Relaxed structures: F-43m ZnTe(110) on Fd-3m ZnGa2O4(110)

2 cells of ZnTe(110) on 1 of ZnGa2O4(110), with [001] along [1-10]; the film is strained by −3.3% and −3.3% in the plane and +2.6% along its normal. The learned potential PET-MAD placed the film on the substrate, for up to three pairs of terminations. DFT then relaxed up to 6 Å on each side of the interface, with the rest of the substrate held and the rest of the film rigid, and the same atoms of each slab alone.

The interface (28 Ga, 56 O, 18 Te and 32 Zn atoms), relaxed in r2SCAN+rVV10:
134
Lattice="5.8848 0 0 0 8.3223 0 0 0 53.76" pbc="T T F"
O 2.953 4.869 6.793
O 2.944 1.288 7.173
Ga 2.947 3.179 7.216
Zn 2.944 6.181 8.187
O 1.551 2.928 8.543
O 4.336 2.924 8.548
O 1.428 7.407 8.497
O 4.459 7.407 8.498
Ga 1.605 0.915 8.575
Ga 4.281 0.913 8.578
Zn 0 3.943 8.8
O 0.002 0.962 9.682
Ga 0.002 7.223 9.755
O 2.943 1.165 9.947
Ga 2.942 3.124 10.028
O 2.942 5.07 10.058
O 0.001 5.299 10.07
Zn 0 2.032 11.393
O 1.576 3.222 11.429
O 4.307 3.221 11.429
Ga 1.485 5.237 11.411
Ga 4.399 5.237 11.41
O 1.31 7.183 11.394
O 4.574 7.184 11.396
Zn 2.942 8.228 11.469
O 2.942 5.106 12.739
O 0 5.296 12.739
Ga 2.942 3.121 12.874
Ga 0 7.282 12.874
O 0 0.945 13.008
O 2.942 1.135 13.008
Ga 1.471 1.04 14.345
Ga 4.414 1.04 14.345
O 1.605 3.026 14.345
O 4.279 3.026 14.345
Zn 0 4.161 14.345
Zn 2.942 6.242 14.345
O 1.337 7.377 14.345
O 4.548 7.377 14.345
O 0 0.945 15.682
O 2.942 1.135 15.682
Ga 2.942 3.121 15.816
Ga 0 7.282 15.816
O 2.942 5.106 15.95
O 0 5.296 15.95
Zn 2.942 0 17.287
Zn 0 2.081 17.287
O 1.605 3.216 17.287
O 4.279 3.216 17.287
Ga 1.471 5.202 17.287
Ga 4.414 5.202 17.287
O 1.337 7.187 17.287
O 4.548 7.187 17.287
O 2.942 5.106 18.624
O 0 5.296 18.624
Ga 2.942 3.121 18.758
Ga 0 7.282 18.758
O 0 0.945 18.893
O 2.942 1.135 18.893
Ga 1.471 1.04 20.23
Ga 4.414 1.04 20.23
O 1.605 3.026 20.23
O 4.279 3.026 20.23
Zn 0 4.161 20.23
Zn 2.942 6.242 20.23
O 1.337 7.377 20.23
O 4.548 7.377 20.23
O 0 0.945 21.567
O 2.942 1.135 21.567
Ga 2.942 3.121 21.701
Ga 0 7.282 21.701
O 2.942 5.106 21.835
O 0 5.296 21.835
O 1.586 3.226 23.126
O 4.298 3.225 23.137
Zn 2.942 8.234 23.114
Zn 5.884 2.068 23.173
Ga 1.468 5.219 23.174
Ga 4.414 5.221 23.169
O 1.308 7.173 23.172
O 4.574 7.174 23.172
Ga 2.94 3.133 24.537
O 2.945 5.092 24.495
O 2.945 1.166 24.639
O 5.876 5.264 24.568
Ga 5.876 7.222 24.777
O 5.868 1.001 24.865
Ga 1.561 0.964 25.95
Ga 4.297 0.96 26.002
O 1.577 2.982 25.965
O 4.264 2.953 26.037
O 1.432 7.443 25.995
O 4.451 7.451 26.011
Zn 5.853 4.05 26.099
Zn 2.952 6.247 26.176
Ga 2.881 3.233 27.363
O 2.87 1.3 27.453
O 2.969 5.004 27.681
Te 0.151 7.479 28.944
Te 0.25 3.332 28.952
Zn 1.796 1.067 29.24
Zn 1.808 5.525 29.185
Te 3.327 1.279 31.313
Zn 4.824 3.399 31.299
Te 3.299 5.479 31.327
Zn 4.924 7.527 31.272
Zn 1.909 1.284 33.519
Te 0.366 3.364 33.496
Zn 1.908 5.444 33.529
Te 0.374 7.527 33.52
Te 3.316 1.287 35.724
Zn 4.851 3.367 35.724
Te 3.316 5.448 35.724
Zn 4.851 7.528 35.724
Zn 1.909 1.286 37.932
Te 0.373 3.368 37.932
Zn 1.909 5.448 37.932
Te 0.373 7.529 37.932
Te 3.316 1.287 40.14
Zn 4.851 3.367 40.14
Te 3.316 5.448 40.14
Zn 4.851 7.528 40.14
Zn 1.891 1.29 42.305
Zn 1.891 5.451 42.305
Te 0.348 3.372 42.373
Te 0.348 7.533 42.373
Te 3.319 1.296 44.495
Te 3.319 5.457 44.495
Zn 4.88 3.376 44.656
Zn 4.88 7.537 44.656
Zn 1.426 1.297 46.218
Zn 1.426 5.458 46.218
Te 0.185 3.378 46.992
Te 0.185 7.54 46.992

The strained slab of F-43m ZnTe(110) alone (18 Te and 18 Zn atoms), relaxed in r2SCAN+rVV10:
36
Lattice="5.8848 0 0 0 8.3223 0 0 0 32" pbc="T T F"
Te 0.17 3.364 6.938
Te 0.17 7.525 6.938
Zn 1.413 1.282 7.715
Zn 1.413 5.444 7.716
Zn 4.87 3.361 9.275
Zn 4.87 7.522 9.275
Te 3.31 1.281 9.436
Te 3.31 5.442 9.437
Zn 1.882 1.275 11.627
Te 0.338 3.357 11.56
Zn 1.882 5.436 11.627
Te 0.338 7.518 11.56
Te 3.308 1.272 13.794
Zn 4.844 3.352 13.794
Te 3.308 5.434 13.794
Zn 4.844 7.513 13.794
Zn 1.901 1.272 16.002
Te 0.366 3.353 16.002
Zn 1.901 5.433 16.002
Te 0.366 7.514 16.002
Te 3.308 1.272 18.21
Zn 4.844 3.352 18.21
Te 3.308 5.434 18.21
Zn 4.844 7.513 18.21
Zn 1.884 1.275 20.375
Te 0.34 3.357 20.443
Zn 1.884 5.437 20.375
Te 0.34 7.518 20.443
Te 3.312 1.281 22.565
Te 3.312 5.442 22.565
Zn 4.872 3.361 22.727
Zn 4.872 7.522 22.727
Zn 1.418 1.282 24.288
Zn 1.418 5.443 24.288
Te 0.177 3.364 25.062
Te 0.177 7.525 25.062
